Relaxed point defects in K2SiP2 (Ibam)

Each is one defect in a periodic cell, named by the atoms that it adds and removes. Nearby atoms may have rearranged, and its site needn't be the most stable one. Unless it was free, the lattice is the bulk crystal's, which may come from another functional.

One Si vacancy (K20P20Si9, charge -4), relaxed in r2SCAN:
49
Lattice="-3.4344 6.4887 9.1419 3.4344 6.4887 -9.1419 -10.3031 6.4887 -3.0473" pbc="T T T"
P -5.634 11.566 -8.671
P -8.136 14.446 -8.696
Si -6.888 13.03 -7.512
K -7.981 8.586 -6.363
P -4.542 7.676 -6.061
K -1.011 8.323 -6.023
K -4.559 11.075 -5.855
P -8.1 11.88 -5.92
P -5.67 14.226 -5.903
K -9.199 15.079 -5.823
Si -3.434 6.397 -4.571
Si -6.878 13.036 -4.454
P -9.038 7.946 -3.493
K -2.311 11.066 -3.29
K -1.001 4.531 -3.103
P -4.581 5.156 -3.063
P -2.33 7.675 -3.08
K -5.862 8.318 -3.117
K -9.169 11.076 -3.039
P -5.767 11.721 -2.942
P -7.959 14.285 -2.869
K -4.448 14.825 -2.893
K -8.396 17.834 -2.683
Si -3.458 6.423 -1.577
Si -6.855 12.957 -1.416
P -1.228 11.555 -0.462
K -8.4 8.171 -0.332
P -2.309 5.195 -0.063
P -4.627 7.668 -0.106
K -1.138 8.391 -0.074
K -5.863 4.531 0.042
K -4.438 11.021 -0.037
K -11.434 11.087 -0.011
P -7.994 11.68 0.067
P -5.682 14.157 0.105
K -9.165 14.883 0.076
K -1.901 1.677 0.333
Si -3.45 6.474 1.416
Si -6.846 12.911 1.58
K -1.903 11.352 2.686
P -4.536 5.234 2.939
P -2.353 7.806 2.872
K -5.853 8.341 2.893
P -12.507 11.883 2.871
K -9.306 11.022 3.101
P -5.717 11.648 3.065
Si -3.431 6.549 4.455
P -4.637 7.736 5.906
Si -3.421 6.534 7.511

One Si vacancy (K20P20Si9, charge -3, atomic moments summing to 0.5 μB), relaxed in r2SCAN:
49
Lattice="-3.4344 6.4887 9.1419 3.4344 6.4887 -9.1419 -10.3031 6.4887 -3.0473" pbc="T T T"
P -8.07 14.416 -8.763
P -5.678 11.588 -8.732
Si -6.877 13.018 -7.501
K -7.99 8.581 -6.326
P -4.543 7.688 -6.071
K -1.015 8.325 -6.026
K -4.542 11.07 -5.899
P -8.115 11.881 -5.938
P -5.667 14.212 -5.925
K -9.187 15.071 -5.857
Si -3.434 6.416 -4.572
Si -6.88 13.03 -4.462
P -9.097 7.922 -3.426
K -2.326 11.065 -3.246
K -1.03 4.531 -3.089
P -4.587 5.176 -3.066
P -2.328 7.687 -3.072
K -5.855 8.321 -3.115
K -9.194 11.099 -3.028
P -5.774 11.711 -2.962
P -7.955 14.286 -2.888
K -4.47 14.841 -2.914
K -8.314 17.809 -2.723
Si -3.462 6.431 -1.57
Si -6.851 12.958 -1.43
P -1.189 11.571 -0.412
K -8.295 8.194 -0.279
P -2.319 5.198 -0.054
P -4.635 7.667 -0.091
K -1.122 8.372 -0.06
K -5.847 4.524 0.039
K -4.457 11.013 -0.038
K -11.412 11.107 -0.022
P -7.985 11.685 0.058
P -5.675 14.157 0.09
K -9.183 14.865 0.063
K -2 1.699 0.275
Si -3.456 6.473 1.431
Si -6.842 12.92 1.573
K -1.99 11.321 2.729
P -2.359 7.806 2.891
K -5.837 8.353 2.914
P -12.492 11.883 2.889
P -4.531 5.223 2.962
K -9.273 11.021 3.088
P -5.71 11.668 3.067
Si -3.43 6.542 4.465
P -4.641 7.719 5.932
Si -3.426 6.522 7.506

One interstitial P atom (K20P21Si10, charge -1), relaxed in r2SCAN:
51
Lattice="-3.4344 6.4887 9.1419 3.4344 6.4887 -9.1419 -10.3031 6.4887 -3.0473" pbc="T T T"
Si -6.987 13.055 -10.605
P -5.784 11.726 -9.179
P -7.944 14.314 -9.025
Si -6.808 12.98 -7.606
K -4.486 11.034 -6.196
K -9.106 14.823 -6.157
P -4.53 7.745 -6.145
K -7.995 8.42 -6.068
K -1.031 8.406 -6.105
P -7.935 11.735 -6.084
P -5.581 14.137 -6.093
Si -3.398 6.493 -4.642
Si -6.786 12.976 -4.571
P -2.287 7.778 -3.164
K -2.432 11.132 -3.25
K -1.075 4.571 -3.101
P -4.473 5.213 -3.106
K -5.773 8.358 -3.136
K -9.125 11.131 -3.131
P -5.711 11.694 -3.057
P -7.89 14.267 -3.072
K -4.433 14.826 -3.073
P -9.274 7.755 -3.019
P 0.517 11.057 -2.104
Si -3.385 6.549 -1.633
Si -6.816 12.996 -1.557
K -11.249 11.054 -0.403
K -1.043 8.728 -0.197
P -2.158 5.42 -0.131
P -4.596 7.732 -0.129
P -7.937 11.739 -0.051
K -2.402 2.146 0.018
K -5.724 4.629 -0.034
K -7.963 8.388 -0.037
K -4.61 11.039 -0.021
P -5.745 14.286 -0.034
K -9.252 14.823 -0.05
P -1.619 12.07 0.231
Si -3.382 6.57 1.397
Si -6.838 13.009 1.477
P -11.976 11.83 2.4
P -4.493 5.28 2.902
P -2.302 7.879 2.87
K -5.689 8.394 3.003
K -9.062 10.971 2.988
P -5.7 11.746 2.987
K -2.358 11.14 3.131
Si -3.249 6.5 4.397
P -4.44 7.647 6.02
K -11.2 11.211 6.264
Si -3.681 6.447 7.812

One interstitial K atom (K21P20Si10, charge +1), relaxed in r2SCAN:
51
Lattice="-3.4344 6.4887 9.1419 3.4344 6.4887 -9.1419 -10.3031 6.4887 -3.0473" pbc="T T T"
Si -6.886 12.973 -10.666
P -5.68 11.807 -9.15
Si -6.869 12.972 -7.621
P 2.229 7.648 -6.09
P -4.522 7.751 -6.095
K -1.123 8.374 -6.076
K -4.519 11.062 -6.091
P -8.053 11.805 -6.09
P -5.668 14.145 -6.109
K -8.243 8.679 -5.886
Si -3.419 6.494 -4.557
Si -6.847 12.975 -4.577
K -2.361 11.063 -3.052
P -5.742 11.705 -3.062
P -7.934 14.254 -3.059
K -7.931 17.652 -3.087
K -1.132 4.602 -3.048
P -4.555 5.253 -3.037
P -9.234 7.767 -3.042
P -2.308 7.753 -3.046
K -5.783 8.383 -3.043
K 1.091 8.393 -3.029
K -9.237 11.166 -3.008
K -4.495 14.839 -3.019
Si -3.434 6.513 -1.526
Si -6.828 12.97 -1.543
K -8.902 15.173 -0.218
K -2.366 1.862 -0.038
K -5.729 4.596 -0.008
P -2.307 5.255 -0.017
P -4.565 7.747 -0.008
K -7.96 8.395 -0.025
K -1.076 8.38 -0.01
K -4.502 11.061 -0.005
P -7.946 11.708 -0.014
P -1.113 11.702 0.003
P -5.702 14.201 -0.003
Si -3.448 6.493 1.501
K -10.299 12.984 1.502
Si -6.835 12.968 1.523
K -1.376 4.28 2.836
P -4.571 5.24 3.032
P -2.351 7.759 3.034
K -5.749 8.375 3.023
K -2.347 11.061 3.039
P -5.726 11.73 3.06
K -8.93 10.783 3.252
Si -3.461 6.483 4.563
P -2.338 5.23 6.097
P -4.593 7.714 6.09
Si -3.463 6.483 7.627

One interstitial Si atom (K20P20Si11, charge +4), loosely relaxed in r2SCAN:
51
Lattice="-3.4344 6.4887 9.1419 3.4344 6.4887 -9.1419 -10.3031 6.4887 -3.0473" pbc="T T T"
Si -6.779 12.972 -10.674
P -5.508 11.948 -9.122
Si -6.865 12.945 -7.622
P -5.207 7.524 -6.271
P 2.139 7.457 -6.15
K -1.104 8.206 -6.101
P -8.221 11.948 -6.121
K -4.649 10.855 -6.043
P -5.566 13.945 -6.049
K -8.148 8.876 -5.83
Si -6.951 12.974 -4.569
Si -3.704 6.372 -4.512
K -1.163 4.623 -3.184
P -2.581 7.834 -3.233
K 1.143 8.586 -3.16
K -9.31 11.209 -3.097
K -2.434 11.177 -3.087
P -8.011 14.397 -3.147
P -9.153 7.906 -2.957
K -4.499 14.805 -2.994
P -4.628 5.189 -2.882
K -5.881 8.394 -2.875
P -5.973 11.715 -2.9
Si -7.057 13.149 -1.597
Si -3.432 6.564 -1.527
K -9.018 15.369 -0.274
P -2.231 5.192 -0.174
K -0.981 8.389 -0.178
P -0.895 11.714 -0.151
K -2.362 1.836 -0.056
K -4.437 11.172 0.033
K -5.707 4.624 0.128
K -8.004 8.589 0.103
P -5.919 14.117 0.067
P -4.287 7.83 0.179
P -8.653 11.944 0.173
Si -3.158 6.37 1.456
Si -7.144 12.946 1.528
Si -10.301 12.957 1.517
K -1.22 4.062 2.715
P -11.937 11.942 2.861
K -5.76 8.199 3.048
K -2.214 10.855 2.994
P -6.02 11.741 3.033
P -4.275 5.249 3.055
P -1.66 7.53 3.213
K -9.076 10.546 3.37
Si -3.148 6.453 4.558
P -4.375 7.624 6.016
K -11.287 11.21 6.138
Si -3.249 6.662 7.688

One interstitial Si atom (K20P20Si11, charge +2), loosely relaxed in r2SCAN:
51
Lattice="-3.4344 6.4887 9.1419 3.4344 6.4887 -9.1419 -10.3031 6.4887 -3.0473" pbc="T T T"
Si -6.887 12.997 -10.661
P -5.607 11.89 -9.155
Si -6.864 12.951 -7.625
P -5.158 7.461 -6.277
P 2.114 7.508 -6.081
K -1.133 8.217 -6.097
K -4.643 10.846 -6.06
P -8.127 11.899 -6.093
P -5.535 13.992 -6.122
K -8.157 8.774 -5.857
Si -3.739 6.409 -4.58
Si -6.839 12.999 -4.586
K -1.161 4.682 -3.19
P -2.59 7.839 -3.24
K -9.225 11.231 -3.151
K 1.175 8.577 -3.137
K -2.376 11.183 -3.078
P -7.9 14.381 -3.147
P -9.258 7.895 -2.956
P -5.787 11.754 -2.996
K -4.474 14.851 -2.993
P -4.656 5.244 -2.892
K -5.906 8.419 -2.907
K -7.938 17.711 -2.95
Si -6.938 13.082 -1.571
Si -3.434 6.582 -1.525
P -2.203 5.25 -0.16
K -0.956 8.413 -0.156
K -9.02 15.243 -0.245
K -2.388 1.877 -0.055
P -1.067 11.752 -0.066
P -8.368 11.94 -0.127
K -4.501 11.182 0.021
K -5.704 4.676 0.141
K -8.023 8.569 0.083
P -5.843 14.214 0.074
P -4.283 7.834 0.188
Si -7.102 12.938 1.444
Si -3.128 6.408 1.529
Si -10.32 12.668 1.54
K -1.086 4.09 2.593
K -5.729 8.213 3.043
K -2.227 10.852 3.005
P -6.037 11.709 3.013
P -4.258 5.207 3.078
P -1.726 7.475 3.22
P -12.213 11.953 3.161
K -9.196 10.569 3.486
Si -3.203 6.45 4.639
P -4.454 7.722 6.014
Si -3.352 6.601 7.659

One interstitial Si atom (K20P20Si11, charge +3, atomic moments summing to 0.5 μB), loosely relaxed in r2SCAN:
51
Lattice="-3.4344 6.4887 9.1419 3.4344 6.4887 -9.1419 -10.3031 6.4887 -3.0473" pbc="T T T"
Si -6.814 12.975 -10.676
P -5.545 11.93 -9.13
Si -6.866 12.957 -7.622
P -5.15 7.505 -6.23
P 2.142 7.491 -6.132
K -1.115 8.226 -6.098
K -4.643 10.871 -6.05
P -8.185 11.927 -6.112
P -5.572 13.982 -6.067
K -8.142 8.84 -5.833
Si -6.916 12.976 -4.567
Si -3.693 6.396 -4.546
K -1.162 4.635 -3.177
P -2.551 7.816 -3.217
K 1.149 8.58 -3.137
K -9.288 11.198 -3.107
K -2.404 11.175 -3.075
P -7.991 14.362 -3.132
P -9.174 7.874 -2.972
K -4.506 14.808 -2.989
P -4.624 5.2 -2.908
K -5.868 8.386 -2.898
P -5.913 11.712 -2.935
Si -7.03 13.095 -1.565
Si -3.431 6.547 -1.526
K -9.03 15.328 -0.271
K -0.989 8.385 -0.159
K -2.351 1.837 -0.064
P -2.233 5.202 -0.147
P -0.949 11.712 -0.119
K -4.456 11.173 0.023
K -5.707 4.64 0.122
K -8.015 8.587 0.081
P -8.565 11.981 0.056
P -5.89 14.156 0.064
P -4.314 7.812 0.163
Si -3.17 6.393 1.491
Si -10.302 12.898 1.52
Si -7.12 12.954 1.506
K -1.198 4.098 2.719
K -5.751 8.223 3.042
K -2.223 10.868 3
P -5.997 11.733 3.016
P -12.035 11.979 2.984
P -4.298 5.239 3.072
P -1.717 7.505 3.175
K -9.096 10.588 3.362
Si -3.179 6.463 4.582
P -4.408 7.666 6.022
K -11.309 11.199 6.149
Si -3.267 6.607 7.651

One interstitial Si atom (K20P20Si11, charge +1, atomic moments summing to 0.5 μB), loosely relaxed in r2SCAN:
51
Lattice="-3.4344 6.4887 9.1419 3.4344 6.4887 -9.1419 -10.3031 6.4887 -3.0473" pbc="T T T"
Si -6.889 12.992 -10.657
P -5.639 11.85 -9.154
Si -6.863 12.96 -7.626
P -4.948 7.496 -6.111
P 2.151 7.567 -6.083
K -1.154 8.265 -6.095
K -4.562 10.892 -6.085
P -8.099 11.869 -6.094
P -5.565 14.044 -6.125
K -8.087 8.741 -5.823
Si -3.576 6.416 -4.576
Si -6.835 12.997 -4.593
K -1.146 4.636 -3.119
P -2.437 7.78 -3.148
K 1.117 8.539 -3.119
K -2.358 11.147 -3.068
K -9.224 11.225 -3.112
P -7.898 14.357 -3.132
P -4.594 5.219 -2.959
P -9.259 7.874 -2.971
P -5.791 11.738 -3.007
K -4.465 14.832 -3.01
K -7.935 17.698 -2.989
K -5.826 8.377 -2.928
Si -3.436 6.525 -1.528
Si -6.919 13.065 -1.547
K -9.097 15.185 -0.268
P -2.267 5.234 -0.093
K -1.041 8.379 -0.121
P -1.06 11.738 -0.063
P -8.293 11.921 -0.079
K -2.391 1.867 -0.038
K -7.978 8.531 0.044
K -4.527 11.153 0.012
K -5.715 4.634 0.08
P -4.442 7.776 0.084
P -5.82 14.229 0.071
Si -3.296 6.426 1.523
Si -7.043 12.944 1.501
Si -10.323 12.888 1.574
K -1.124 4.213 2.676
K -5.706 8.277 3.036
K -2.299 10.911 3.038
P -5.899 11.675 3.001
P -4.4 5.177 3.088
P -1.954 7.526 3.055
P -12.268 11.948 3.107
K -9.146 10.665 3.405
Si -3.259 6.459 4.576
P -4.475 7.732 6.015
Si -3.365 6.59 7.634

P in place of one K atom (K19P21Si10, charge -2), relaxed in r2SCAN:
50
Lattice="-3.4344 6.4887 9.1419 3.4344 6.4887 -9.1419 -10.3031 6.4887 -3.0473" pbc="T T T"
Si -6.915 12.837 -10.642
P -5.746 11.689 -9.105
Si -6.846 13.018 -7.618
P 2.282 7.687 -6.139
P -4.504 7.846 -6.083
K -1.038 8.515 -6.14
K -4.583 11.146 -6.066
P -7.918 11.764 -6.107
P -5.771 14.321 -6.095
K -8.08 8.472 -6.004
Si -3.42 6.568 -4.546
Si -6.86 13.008 -4.544
P -4.696 5.387 -3.102
P -9.097 7.487 -3.068
K 1.116 8.378 -3.078
K -5.969 8.626 -3.065
P -9.138 9.601 -3.081
K -2.368 11.033 -3.087
K -7.958 17.467 -3.105
P -2.293 7.742 -2.983
P -5.539 11.944 -3.045
P -8.048 14.181 -3.02
K -4.483 15.025 -2.998
K -0.721 4.624 -2.401
Si -3.592 6.574 -1.53
Si -6.822 13.006 -1.521
K -10.938 11.108 -0.725
K -8.071 8.505 -0.121
K -2.029 1.993 -0.029
K -5.886 4.647 -0.023
P -2.654 5.218 -0.017
P -4.665 7.871 0.005
K -1.122 8.245 0.016
K -4.486 11.177 0.02
P -1.116 11.57 -0.01
P -5.682 14.314 -0.011
K -9.196 14.853 0.043
P -7.851 11.783 0.075
Si -3.595 6.535 1.512
Si -6.778 13.086 1.553
P -4.751 5.347 3.044
P -2.31 7.669 3.016
K -9.231 11.218 2.953
K -5.827 8.508 3.075
P -5.671 11.847 3.108
K -2.386 11.036 3.184
Si -3.461 6.453 4.536
P -2.329 5.164 5.996
P -4.568 7.685 6.094
Si -3.473 6.339 7.55

P in place of one K atom (K19P21Si10, charge -1, atomic moments summing to 0.4 μB), relaxed in r2SCAN:
50
Lattice="-3.4344 6.4887 9.1419 3.4344 6.4887 -9.1419 -10.3031 6.4887 -3.0473" pbc="T T T"
Si -6.918 12.883 -10.594
P -5.727 11.724 -9.109
Si -6.845 13.029 -7.604
P 2.284 7.721 -6.12
P -4.502 7.832 -6.08
K -8.036 8.48 -6.064
K -1.063 8.496 -6.107
K -4.568 11.146 -6.068
P -7.938 11.77 -6.119
P -5.766 14.306 -6.081
Si -3.416 6.551 -4.547
Si -6.878 12.997 -4.544
P -4.685 5.368 -3.091
P -9.196 7.575 -3.071
K 1.115 8.393 -3.061
K -5.85 8.559 -3.07
P -9.127 9.641 -3.077
K -2.379 11.047 -3.098
K -7.968 17.493 -3.097
P -2.295 7.743 -2.989
P -5.616 11.863 -3.044
P -8.025 14.205 -3.018
K -4.538 14.993 -3.035
K -0.79 4.649 -2.541
Si -3.559 6.55 -1.528
Si -6.84 12.99 -1.515
K -11.014 11.12 -0.584
K -8.043 8.51 -0.061
K -2.233 1.923 -0.029
K -5.848 4.617 -0.015
P -2.579 5.209 -0.016
P -4.646 7.832 0.004
K -1.097 8.262 0.009
K -4.493 11.145 0.022
P -1.067 11.651 -0.016
P -5.678 14.283 -0.013
K -9.182 14.86 0.036
P -7.877 11.779 0.081
Si -3.557 6.519 1.51
Si -6.781 13.066 1.555
P -4.702 5.325 3.045
P -2.296 7.687 3.006
K -9.209 11.193 2.975
K -5.812 8.493 3.065
P -5.672 11.826 3.106
K -2.387 11.046 3.175
Si -3.443 6.471 4.52
P -2.3 5.202 6.003
P -4.569 7.713 6.071
Si -3.474 6.383 7.498

K in place of one P atom (K21P19Si10, charge +2), relaxed in r2SCAN:
50
Lattice="-3.4344 6.4887 9.1419 3.4344 6.4887 -9.1419 -10.3031 6.4887 -3.0473" pbc="T T T"
Si -6.905 12.839 -10.888
P -5.619 11.778 -9.353
P -7.781 14.335 -9.405
K 0.765 8.216 -9.125
Si -6.752 13.023 -7.822
P -7.951 11.762 -6.359
K -9.054 15.043 -6.292
P -5.677 14.165 -6.173
K -7.827 8.441 -6.106
K -1.124 8.356 -6.111
K -4.501 11.038 -6.111
P -4.496 7.678 -6.036
Si -6.898 12.919 -4.709
Si -3.348 6.369 -4.561
K -1.18 4.28 -3.434
P -6.047 11.498 -3.151
P -7.918 14.277 -3.18
K -4.573 14.707 -3.062
P -4.459 5.113 -3.009
P -2.121 7.491 -2.964
K -5.432 8.308 -2.994
K -2.279 10.941 -2.994
K -7.795 17.482 -3.027
K -9.448 9.658 -2.502
Si -7.03 12.874 -1.622
Si -3.343 6.297 -1.424
K 0.231 5.897 -1.146
K -4.698 10.985 -0.066
P -5.891 14.142 -0.102
P -1.409 11.615 0.033
P -8.125 11.679 -0.042
K -9.212 14.905 -0.024
K -5.757 4.494 0.052
P -4.483 7.603 0.068
P -2.394 5.028 0.22
K -7.71 8.347 0.238
K -1.258 8.48 0.184
K -11.389 11.161 0.187
Si -6.936 12.919 1.478
Si -3.435 6.416 1.701
P -5.746 11.662 2.949
K -2.367 11.147 3.005
K -5.742 8.314 3.139
K -9.142 11.006 3.103
P -2.344 7.764 3.194
P -4.517 5.235 3.31
P -12.478 11.824 3.3
Si -3.372 6.534 4.808
P -4.482 7.73 6.409
Si -3.49 6.344 7.897

K in place of one P atom (K21P19Si10, charge +4), relaxed in r2SCAN:
50
Lattice="-3.4344 6.4887 9.1419 3.4344 6.4887 -9.1419 -10.3031 6.4887 -3.0473" pbc="T T T"
Si -7.015 12.681 -10.33
P -7.923 14.257 -9.2
K 0.81 8.191 -9.12
P -5.706 11.616 -9.045
Si -6.811 13.008 -7.551
K -7.722 8.45 -6.383
P -4.537 7.682 -6.099
K -1.174 8.365 -6.089
K -4.509 11.016 -6.062
P -8.039 11.784 -6.132
P -5.653 14.192 -6.09
Si -3.421 6.414 -4.581
Si -6.845 12.98 -4.594
K -2.532 10.947 -3.194
K -9.659 12.11 -3.193
K -1.185 4.543 -3.101
P -5.96 11.541 -3.107
P -7.759 14.391 -3.084
P -4.582 5.203 -3.049
P -2.245 7.61 -3.012
K -5.472 8.372 -3.044
K 1.073 8.403 -3.029
K -4.513 14.869 -3.045
K -7.856 17.545 -3.04
K -9.384 8.993 -2.92
Si -6.88 12.92 -1.565
Si -3.431 6.371 -1.507
P -8.054 11.671 -0.088
K -9.12 14.816 -0.084
K -5.746 4.453 0.007
P -2.428 5.036 0.047
P -4.534 7.644 0.023
K -1.288 8.545 -0.023
K -4.638 10.99 0
K -11.356 11.063 -0.005
P -0.887 11.807 -0.01
P -5.765 14.119 -0.019
K -7.753 8.379 0.289
Si -3.422 6.412 1.546
Si -6.905 12.893 1.497
P -2.217 7.719 2.989
P -5.769 11.65 3.017
P -12.466 11.712 2.989
K -5.734 8.354 3.069
K -9.132 10.997 3.063
P -4.52 5.244 3.162
K -2.553 10.991 3.213
Si -3.318 6.544 4.516
P -4.462 7.782 6.149
Si -3.537 6.228 7.3

K in place of one P atom (K21P19Si10, charge +1, atomic moments summing to 0.5 μB), relaxed in r2SCAN:
50
Lattice="-3.4344 6.4887 9.1419 3.4344 6.4887 -9.1419 -10.3031 6.4887 -3.0473" pbc="T T T"
Si -6.643 12.992 -10.673
P -7.818 14.306 -9.181
K 0.923 8.177 -9.138
P -5.684 11.642 -9.073
Si -6.799 12.97 -7.644
K -7.897 8.398 -6.2
P -8.017 11.725 -6.177
K -9.03 15.048 -6.232
P -4.509 7.663 -6.052
K -1.07 8.324 -6.105
K -4.511 11.013 -6.044
P -5.698 14.137 -6.038
Si -3.365 6.375 -4.574
Si -6.904 12.89 -4.585
K -1.188 4.268 -3.375
P -4.514 5.126 -3.058
P -5.987 11.49 -3.057
P -7.909 14.262 -3.062
P -2.16 7.525 -2.99
K -5.583 8.25 -3.042
K -2.245 10.982 -2.991
K -4.583 14.749 -3.027
K -7.955 17.553 -3.05
K -9.299 9.705 -2.485
Si -3.391 6.31 -1.495
Si -6.98 12.848 -1.542
K 0.148 6.025 -1.087
K -5.8 4.464 0.035
P -4.515 7.622 -0.019
K -4.583 11.004 -0.034
P -8.088 11.639 0.01
P -1.034 11.816 0.033
P -5.815 14.104 -0.041
K -9.203 14.835 -0.006
P -2.446 4.996 0.104
K -1.328 8.638 0.145
K -11.42 11.137 0.104
K -7.771 8.239 0.276
Si -6.903 12.891 1.511
Si -3.464 6.4 1.577
P -2.372 7.741 3.049
K -2.254 11.168 2.989
P -5.722 11.65 2.985
P -4.571 5.19 3.125
K -5.773 8.319 3.077
K -9.181 10.99 3.081
P -12.53 11.81 3.071
Si -3.449 6.491 4.617
P -4.684 7.642 6.11
Si -3.365 6.582 7.66

K in place of one P atom (K21P19Si10, charge +3, atomic moments summing to 0.4 μB), relaxed in r2SCAN:
50
Lattice="-3.4344 6.4887 9.1419 3.4344 6.4887 -9.1419 -10.3031 6.4887 -3.0473" pbc="T T T"
Si -6.948 12.735 -10.59
P -7.876 14.264 -9.297
P -5.72 11.63 -9.159
K 0.81 8.199 -9.117
Si -6.805 13.006 -7.673
K -7.775 8.432 -6.295
P -8.017 11.793 -6.187
P -5.653 14.183 -6.158
P -4.536 7.666 -6.09
K -1.153 8.348 -6.092
K -4.511 11.023 -6.112
Si -3.407 6.396 -4.575
Si -6.831 12.986 -4.646
K -9.691 12.198 -3.299
K -1.15 4.5 -3.144
K 1.112 8.423 -3.092
K -2.454 10.966 -3.116
P -5.946 11.556 -3.135
P -7.727 14.41 -3.119
K -4.484 14.834 -3.071
P -4.557 5.177 -3.039
P -2.228 7.584 -2.999
K -5.47 8.36 -3.039
K -7.861 17.575 -3.031
K -9.372 9.203 -2.808
Si -6.882 12.929 -1.592
Si -3.417 6.348 -1.485
P -8.059 11.673 -0.114
K -9.145 14.833 -0.072
K -5.761 4.457 0.008
P -4.533 7.614 0.045
K -1.303 8.491 0.022
K -4.65 10.98 -0.01
P -1.197 11.685 -0.005
P -5.783 14.126 -0.027
P -2.42 5.031 0.09
K -11.37 11.064 0.078
K -7.757 8.33 0.233
Si -6.912 12.889 1.486
Si -3.427 6.397 1.602
P -5.762 11.645 3.003
P -2.253 7.709 3.061
K -5.717 8.344 3.1
K -9.144 10.988 3.069
K -2.456 11.044 3.108
P -12.497 11.72 3.116
P -4.513 5.226 3.22
Si -3.333 6.528 4.636
P -4.462 7.755 6.247
Si -3.529 6.251 7.544

P in place of one Si atom (K48P49Si23, charge +1), relaxed in r2SCAN:
120
Lattice="10.3031 6.4887 -9.1419 -10.3031 6.4887 -9.1419 -6.8687 12.9775 6.0946" pbc="T T T"
P 0 12.974 -16.76
P 1.059 11.741 -15.295
P -1.058 14.208 -15.297
K -2.382 11.055 -15.205
Si 0.001 12.976 -13.688
Si -3.431 19.46 -13.715
K -4.552 11.064 -12.175
K 2.365 11.066 -12.152
P -1.123 11.725 -12.206
P -5.733 14.214 -12.189
P 1.125 14.229 -12.208
K -2.364 14.887 -12.154
K -5.773 17.559 -12.188
P -2.3 18.217 -12.193
P -4.563 20.704 -12.193
Si -6.867 12.974 -10.665
Si 0.001 12.977 -10.666
Si -3.431 19.462 -10.67
K 7.925 8.411 -9.176
P 1.129 11.734 -9.154
P -1.125 14.224 -9.156
P -9.245 7.72 -9.083
P -2.31 7.729 -9.142
P 4.573 7.731 -9.143
K -5.742 8.4 -9.134
K 1.093 8.381 -9.135
K -9.218 11.118 -9.143
K -2.342 11.073 -9.127
K 4.534 11.073 -9.132
P -5.745 11.726 -9.138
P -7.991 14.221 -9.141
K -4.54 14.882 -9.135
K 2.349 14.874 -9.137
K -7.971 17.558 -9.139
K -1.103 17.57 -9.145
P -4.555 18.216 -9.146
P -9.172 20.711 -9.143
P -2.311 20.715 -9.148
K -5.782 21.325 -9.148
Si -3.44 6.488 -7.619
Si 3.439 6.488 -7.619
Si -6.867 12.976 -7.614
Si 0.003 12.98 -7.622
Si -10.304 19.467 -7.62
Si -3.433 19.466 -7.622
K -5.743 4.574 -6.102
K 1.093 4.591 -6.101
P -2.31 5.246 -6.093
P 4.572 5.245 -6.095
P -4.576 7.727 -6.095
P 2.308 7.727 -6.095
K -7.927 8.413 -6.064
K -1.099 8.387 -6.092
K 5.739 8.4 -6.099
K -11.388 11.112 -6.102
K -4.525 11.08 -6.089
K 2.336 11.072 -6.088
P -8.002 11.733 -6.091
P -1.124 11.737 -6.102
P 5.751 11.721 -6.095
P -12.614 14.223 -6.097
P -5.74 14.219 -6.09
P 1.134 14.226 -6.101
K -9.2 14.884 -6.099
K -2.344 14.879 -6.095
K 4.536 14.854 -6.101
K -12.616 17.553 -6.113
K -5.768 17.563 -6.096
K 1.069 17.554 -6.126
P -9.177 18.225 -6.093
P -2.297 18.228 -6.096
P -11.439 20.707 -6.096
P -4.563 20.711 -6.1
K -7.963 21.347 -6.086
K -1.118 21.379 -6.109
Si -3.441 6.489 -4.57
Si 3.438 6.485 -4.57
Si -6.869 12.976 -4.567
Si 0.002 12.98 -4.575
Si -10.309 19.465 -4.571
Si -3.43 19.469 -4.573
K -1.097 4.606 -3.058
P 1.125 11.732 -3.05
P -1.119 14.229 -3.053
K -11.395 14.878 -3.057
K -14.791 17.54 -3.082
P -4.559 18.226 -3.05
P -4.571 5.245 -3.047
P 2.306 5.24 -3.046
P -2.31 7.731 -3.047
K -5.749 8.4 -3.037
K 1.101 8.391 -3.047
K -9.209 11.095 -3.04
K -2.334 11.073 -3.047
P -5.743 11.732 -3.037
P -7.993 14.222 -3.04
K 2.353 14.836 -3.04
K -4.531 14.878 -3.05
K -7.964 17.568 -3.049
K -1.129 17.553 -3.043
P -11.444 18.225 -3.048
P 2.376 18.229 -2.987
Si -3.437 6.486 -1.524
Si -6.868 12.978 -1.517
Si 0 12.979 -1.525
P -2.303 5.243 -0.002
P -4.566 7.728 0
K -1.097 8.391 -0.005
K -4.522 11.069 -0.009
P -7.998 11.731 0.014
P -1.128 11.735 -0.002
P -5.74 14.219 0.016
K -9.213 14.884 -0.015
K -2.332 14.877 -0.008
Si -3.434 6.485 1.521
Si -6.869 12.975 1.525
K -4.506 14.885 3.012
P -5.745 11.723 3.066
P -7.992 14.227 3.065
Si -6.869 12.974 4.547
